Relaxed structures from a DFT study of these cases:
- atomic N on the Ir(100) surface; 1.7 N atoms/nm²
- subsurface interstitial N under the Ir(100) surface; 1.7 N atoms/nm²
- inward diffusion of N at the Ir(100) surface; 1.7 N atoms/nm²
- outward diffusion of N at the Ir(100) surface; 1.7 N atoms/nm²
- the transition state for diffusion of N into the Ir(100) surface; 1.7 N atoms/nm²

They can include metastable forms, forms that only their symmetry keeps from distorting, and reference structures, such as a clean host or a free molecule. Many lattices were held, and may come from another functional. Learned potentials proposed many of the starting structures, and made any amorphous part.

A slab (48 Ir and 1 N atoms), relaxed in rev-vdW-DF2 with the first 16 atoms held:
49
Lattice="7.7231 0 0 0 7.7231 0 0 0 23.2" pbc="T T F"
Ir 1.931 0 5.5
Ir 5.792 0 5.5
Ir 0 1.931 5.5
Ir 3.862 1.931 5.5
Ir 1.931 3.862 5.5
Ir 5.792 3.862 5.5
Ir 0 5.792 5.5
Ir 3.862 5.792 5.5
Ir 0 0 7.431
Ir 3.862 0 7.431
Ir 1.931 1.931 7.431
Ir 5.792 1.931 7.431
Ir 0 3.862 7.431
Ir 3.862 3.862 7.431
Ir 1.931 5.792 7.431
Ir 5.792 5.792 7.431
Ir 0 1.931 9.348
Ir 1.934 3.865 9.349
Ir 5.789 3.865 9.349
Ir 1.934 7.72 9.349
Ir 5.789 7.719 9.349
Ir 3.862 1.931 9.352
Ir 0 5.792 9.351
Ir 3.862 5.792 9.352
Ir 3.862 0.005 11.295
Ir 1.932 1.931 11.286
Ir 5.792 1.93 11.286
Ir 0.001 3.862 11.286
Ir 3.862 3.856 11.295
Ir 1.926 5.792 11.295
Ir 5.798 5.792 11.295
Ir 0.001 7.722 11.286
Ir 0.001 1.931 13.155
Ir 1.938 3.868 13.219
Ir 5.787 3.868 13.219
Ir 3.862 5.792 13.234
Ir 1.938 7.716 13.22
Ir 5.787 7.717 13.219
Ir 3.862 1.931 13.251
Ir 0.001 5.792 13.251
Ir 0.001 0.015 15.112
Ir 1.917 1.931 15.112
Ir 5.809 1.931 15.112
Ir 0.001 3.846 15.112
Ir 3.863 3.865 15.057
Ir 1.935 5.792 15.057
Ir 5.789 5.792 15.057
Ir 3.863 7.719 15.057
N 0 1.93 15.986

A slab (48 Ir and 1 N atoms), relaxed in rev-vdW-DF2 with the first 16 atoms held:
49
Lattice="7.7231 0 0 0 7.7231 0 0 0 23.2" pbc="T T F"
Ir 1.931 0 5.5
Ir 5.792 0 5.5
Ir 0 1.931 5.5
Ir 3.862 1.931 5.5
Ir 1.931 3.862 5.5
Ir 5.792 3.862 5.5
Ir 0 5.792 5.5
Ir 3.862 5.792 5.5
Ir 0 0 7.431
Ir 3.862 0 7.431
Ir 1.931 1.931 7.431
Ir 5.792 1.931 7.431
Ir 0 3.862 7.431
Ir 3.862 3.862 7.431
Ir 1.931 5.792 7.431
Ir 5.792 5.792 7.431
Ir 1.933 0.002 9.346
Ir 3.86 1.928 9.35
Ir 5.794 0 9.351
Ir 0.002 1.934 9.35
Ir 1.93 3.863 9.351
Ir 5.786 3.856 9.366
Ir 0.004 5.796 9.36
Ir 3.865 5.795 9.35
Ir 0.003 0.012 11.288
Ir 1.922 1.935 11.292
Ir 5.8 1.916 11.286
Ir 0.007 3.861 11.293
Ir 3.847 3.868 11.285
Ir 1.943 5.795 11.288
Ir 5.792 5.799 11.292
Ir 3.866 7.715 11.292
Ir 1.939 0.009 13.213
Ir 3.876 1.945 13.189
Ir 7.722 1.929 13.244
Ir 5.747 3.817 13.188
Ir 3.86 5.791 13.244
Ir 0.058 5.85 13.223
Ir 1.918 3.869 13.251
Ir 5.8 7.709 13.251
N 6.79 4.86 14.592
Ir 0.019 0.015 15.094
Ir 3.828 0.055 15.053
Ir 1.986 1.897 15.053
Ir 5.762 1.894 15.088
Ir 3.824 3.832 15.088
Ir 1.946 5.812 15.093
Ir 0.066 3.479 15.508
Ir 5.412 5.859 15.51

A slab (48 Ir and 1 N atoms), relaxed in rev-vdW-DF2 with the first 16 atoms held:
49
Lattice="7.7231 0 0 0 7.7231 0 0 0 23.2" pbc="T T F"
Ir 1.931 0 5.5
Ir 5.792 0 5.5
Ir 0 1.931 5.5
Ir 3.862 1.931 5.5
Ir 1.931 3.862 5.5
Ir 5.792 3.862 5.5
Ir 0 5.792 5.5
Ir 3.862 5.792 5.5
Ir 0 0 7.431
Ir 3.862 0 7.431
Ir 1.931 1.931 7.431
Ir 5.792 1.931 7.431
Ir 0 3.862 7.431
Ir 3.862 3.862 7.431
Ir 1.931 5.792 7.431
Ir 5.792 5.792 7.431
Ir 7.699 1.934 9.341
Ir 5.815 3.859 9.341
Ir 3.858 5.816 9.341
Ir 1.933 7.7 9.341
Ir 5.789 0.004 9.369
Ir 3.864 1.928 9.358
Ir 1.928 3.864 9.358
Ir 0.004 5.789 9.369
Ir 1.804 1.805 11.193
Ir 3.987 3.989 11.193
Ir 5.799 1.927 11.328
Ir 7.716 3.866 11.329
Ir 1.926 5.799 11.329
Ir 5.816 5.817 11.335
Ir 3.866 7.717 11.329
Ir 7.699 7.699 11.335
N 2.896 2.896 12.333
Ir 1.944 0.011 13.287
Ir 0.01 1.945 13.287
Ir 5.782 3.849 13.287
Ir 3.849 5.783 13.287
Ir 7.705 5.811 13.286
Ir 5.81 7.706 13.286
Ir 3.991 1.802 13.474
Ir 1.801 3.991 13.473
Ir 0.017 0.017 15.132
Ir 5.776 5.776 15.132
Ir 1.92 1.92 15.156
Ir 5.87 1.895 15.192
Ir 3.873 3.874 15.156
Ir 7.646 3.9 15.192
Ir 1.894 5.87 15.192
Ir 3.9 7.646 15.193

A slab (48 Ir and 1 N atoms), relaxed in rev-vdW-DF2 with the first 16 atoms held:
49
Lattice="7.7231 0 0 0 7.7231 0 0 0 23.2" pbc="T T F"
Ir 1.931 0 5.5
Ir 5.792 0 5.5
Ir 0 1.931 5.5
Ir 3.862 1.931 5.5
Ir 1.931 3.862 5.5
Ir 5.792 3.862 5.5
Ir 0 5.792 5.5
Ir 3.862 5.792 5.5
Ir 0 0 7.431
Ir 3.862 0 7.431
Ir 1.931 1.931 7.431
Ir 5.792 1.931 7.431
Ir 0 3.862 7.431
Ir 3.862 3.862 7.431
Ir 1.931 5.792 7.431
Ir 5.792 5.792 7.431
Ir 1.93 0.001 9.35
Ir 5.792 0 9.269
Ir 0.013 1.945 9.343
Ir 3.848 1.945 9.344
Ir 5.792 3.862 9.35
Ir 0.013 5.779 9.344
Ir 3.848 5.78 9.344
Ir 1.931 3.862 9.37
Ir 0.037 0.002 11.31
Ir 3.823 0.002 11.31
Ir 1.93 1.927 11.327
Ir 5.791 1.969 11.31
Ir 3.866 3.863 11.327
Ir 7.717 3.863 11.326
Ir 1.93 5.798 11.326
Ir 5.791 5.756 11.31
N 5.792 0.001 11.934
Ir 1.93 3.863 13.235
Ir 1.93 0.002 13.282
Ir 3.874 1.919 13.313
Ir 7.708 1.919 13.312
Ir 5.791 3.863 13.282
Ir 3.874 5.808 13.311
Ir 7.709 5.808 13.311
Ir 5.791 0.002 13.868
Ir 1.929 1.974 15.125
Ir 0.04 3.865 15.126
Ir 3.819 3.864 15.126
Ir 1.929 5.753 15.126
Ir 5.791 5.624 15.25
Ir 0.169 0.003 15.25
Ir 3.689 0.002 15.251
Ir 5.791 2.104 15.251

A slab (48 Ir and 1 N atoms), relaxed in rev-vdW-DF2 with the first 16 atoms held:
49
Lattice="7.7231 0 0 0 7.7231 0 0 0 23.2" pbc="T T F"
Ir 1.931 0 5.5
Ir 5.792 0 5.5
Ir 0 1.931 5.5
Ir 3.862 1.931 5.5
Ir 1.931 3.862 5.5
Ir 5.792 3.862 5.5
Ir 0 5.792 5.5
Ir 3.862 5.792 5.5
Ir 0 0 7.431
Ir 3.862 0 7.431
Ir 1.931 1.931 7.431
Ir 5.792 1.931 7.431
Ir 0 3.862 7.431
Ir 3.862 3.862 7.431
Ir 1.931 5.792 7.431
Ir 5.792 5.792 7.431
Ir 3.86 1.93 9.347
Ir 1.933 0.003 9.35
Ir 7.722 1.931 9.351
Ir 1.928 3.86 9.351
Ir 5.79 3.859 9.36
Ir 0.006 5.798 9.366
Ir 3.862 5.792 9.351
Ir 5.79 7.721 9.35
Ir 7.716 0.015 11.285
Ir 1.927 1.94 11.292
Ir 5.79 1.919 11.288
Ir 0 3.855 11.293
Ir 3.849 3.859 11.286
Ir 1.946 5.786 11.285
Ir 5.785 5.793 11.292
Ir 3.871 7.72 11.292
Ir 5.795 0.002 13.243
Ir 3.855 1.924 13.214
Ir 5.732 3.806 13.223
Ir 1.932 3.864 13.241
Ir 0.044 5.839 13.187
Ir 3.874 5.786 13.25
Ir 1.918 7.71 13.188
Ir 7.717 1.945 13.251
N 6.714 4.804 14.591
Ir 0.033 0.039 15.088
Ir 3.809 0.034 15.053
Ir 1.965 1.876 15.054
Ir 5.774 1.918 15.093
Ir 3.846 3.844 15.094
Ir 1.969 5.825 15.087
Ir 0.379 3.799 15.495
Ir 5.731 6.184 15.519

A slab (48 Ir and 1 N atoms), relaxed in rev-vdW-DF2 with the first 16 atoms held:
49
Lattice="7.7231 0 0 0 7.7231 0 0 0 23.2" pbc="T T F"
Ir 1.931 0 5.5
Ir 5.792 0 5.5
Ir 0 1.931 5.5
Ir 3.862 1.931 5.5
Ir 1.931 3.862 5.5
Ir 5.792 3.862 5.5
Ir 0 5.792 5.5
Ir 3.862 5.792 5.5
Ir 0 0 7.431
Ir 3.862 0 7.431
Ir 1.931 1.931 7.431
Ir 5.792 1.931 7.431
Ir 0 3.862 7.431
Ir 3.862 3.862 7.431
Ir 1.931 5.792 7.431
Ir 5.792 5.792 7.431
Ir 1.93 0.005 9.346
Ir 3.858 1.938 9.358
Ir 7.716 1.932 9.356
Ir 1.93 3.865 9.358
Ir 5.792 3.864 9.353
Ir 0.008 5.793 9.353
Ir 3.863 5.785 9.355
Ir 5.783 7.711 9.354
Ir 0 0.006 11.279
Ir 1.944 1.922 11.288
Ir 5.788 1.924 11.295
Ir 0.004 3.866 11.294
Ir 3.883 3.858 11.289
Ir 1.929 5.802 11.288
Ir 5.791 5.8 11.303
Ir 3.866 7.717 11.307
Ir 5.827 0.017 13.168
Ir 0.041 1.952 13.16
Ir 5.746 3.845 13.245
Ir 1.948 3.878 13.17
Ir 1.897 7.694 13.172
Ir 3.854 1.913 13.256
Ir 0.013 5.773 13.296
Ir 3.868 5.806 13.26
N 6.577 4.957 14.756
Ir 0.021 0.078 15.071
Ir 3.827 3.865 15.086
Ir 1.94 5.713 15.092
Ir 1.779 2.21 15.168
Ir 5.425 1.432 15.311
Ir 3.187 0.163 15.387
Ir 7.228 3.233 15.413
Ir 5.427 6.459 15.393

A slab (48 Ir and 1 N atoms), relaxed in rev-vdW-DF2 with the first 16 atoms held:
49
Lattice="7.7231 0 0 0 7.7231 0 0 0 23.2" pbc="T T F"
Ir 1.931 0 5.5
Ir 5.792 0 5.5
Ir 0 1.931 5.5
Ir 3.862 1.931 5.5
Ir 1.931 3.862 5.5
Ir 5.792 3.862 5.5
Ir 0 5.792 5.5
Ir 3.862 5.792 5.5
Ir 0 0 7.431
Ir 3.862 0 7.431
Ir 1.931 1.931 7.431
Ir 5.792 1.931 7.431
Ir 0 3.862 7.431
Ir 3.862 3.862 7.431
Ir 1.931 5.792 7.431
Ir 5.792 5.792 7.431
Ir 5.792 0 9.341
Ir 7.721 1.939 9.333
Ir 7.722 5.787 9.34
Ir 1.933 7.713 9.346
Ir 3.863 1.933 9.366
Ir 1.943 3.866 9.358
Ir 5.778 3.864 9.375
Ir 3.865 5.775 9.372
Ir 1.907 1.897 11.249
Ir 7.721 7.712 11.248
Ir 3.863 0.027 11.292
Ir 5.818 1.912 11.276
Ir 0.006 3.868 11.278
Ir 1.932 5.797 11.277
Ir 5.793 5.816 11.286
Ir 3.888 3.752 11.432
Ir 0.003 1.863 13.123
Ir 5.684 0.085 13.244
Ir 5.925 3.931 13.232
Ir 3.866 5.827 13.157
Ir 7.718 5.87 13.2
Ir 1.966 7.717 13.186
N 3.535 2.823 13.302
Ir 1.831 3.854 13.252
Ir 3.762 1.227 14.696
Ir 3.907 3.825 15.005
Ir 7.717 7.695 15.048
Ir 2.021 5.844 15.085
Ir 5.681 5.885 15.088
Ir 6.155 2.102 15.165
Ir 7.694 4.264 15.23
Ir 1.393 2.107 15.292
Ir 3.83 7.052 16.148

A slab (48 Ir and 1 N atoms), relaxed in rev-vdW-DF2 with the first 16 atoms held:
49
Lattice="7.7231 0 0 0 7.7231 0 0 0 23.2" pbc="T T F"
Ir 1.931 0 5.5
Ir 5.792 0 5.5
Ir 0 1.931 5.5
Ir 3.862 1.931 5.5
Ir 1.931 3.862 5.5
Ir 5.792 3.862 5.5
Ir 0 5.792 5.5
Ir 3.862 5.792 5.5
Ir 0 0 7.431
Ir 3.862 0 7.431
Ir 1.931 1.931 7.431
Ir 5.792 1.931 7.431
Ir 0 3.862 7.431
Ir 3.862 3.862 7.431
Ir 1.931 5.792 7.431
Ir 5.792 5.792 7.431
Ir 1.926 0.006 9.344
Ir 7.72 1.931 9.345
Ir 7.719 5.794 9.344
Ir 3.873 1.935 9.381
Ir 1.932 3.861 9.351
Ir 5.789 3.867 9.358
Ir 3.86 5.795 9.355
Ir 5.796 7.721 9.353
Ir 3.861 0.012 11.305
Ir 7.716 0.006 11.266
Ir 1.946 1.913 11.298
Ir 5.783 1.935 11.312
Ir 3.857 3.826 11.325
Ir 7.718 3.843 11.271
Ir 1.934 5.783 11.259
Ir 5.78 5.798 11.283
Ir 0.024 1.883 13.169
Ir 1.871 3.857 13.159
Ir 5.813 3.861 13.205
Ir 0.009 5.819 13.159
Ir 3.859 5.756 13.159
Ir 1.971 7.682 13.186
Ir 5.682 0.063 13.255
N 2.589 2.742 14.648
Ir 3.762 1.161 14.765
Ir 7.7 7.626 15.026
Ir 1.96 5.775 15.066
Ir 5.744 5.872 15.057
Ir 6.178 2.024 15.204
Ir 4.141 3.752 15.234
Ir 7.647 4.19 15.169
Ir 1.141 2.015 15.712
Ir 3.819 6.897 16.121
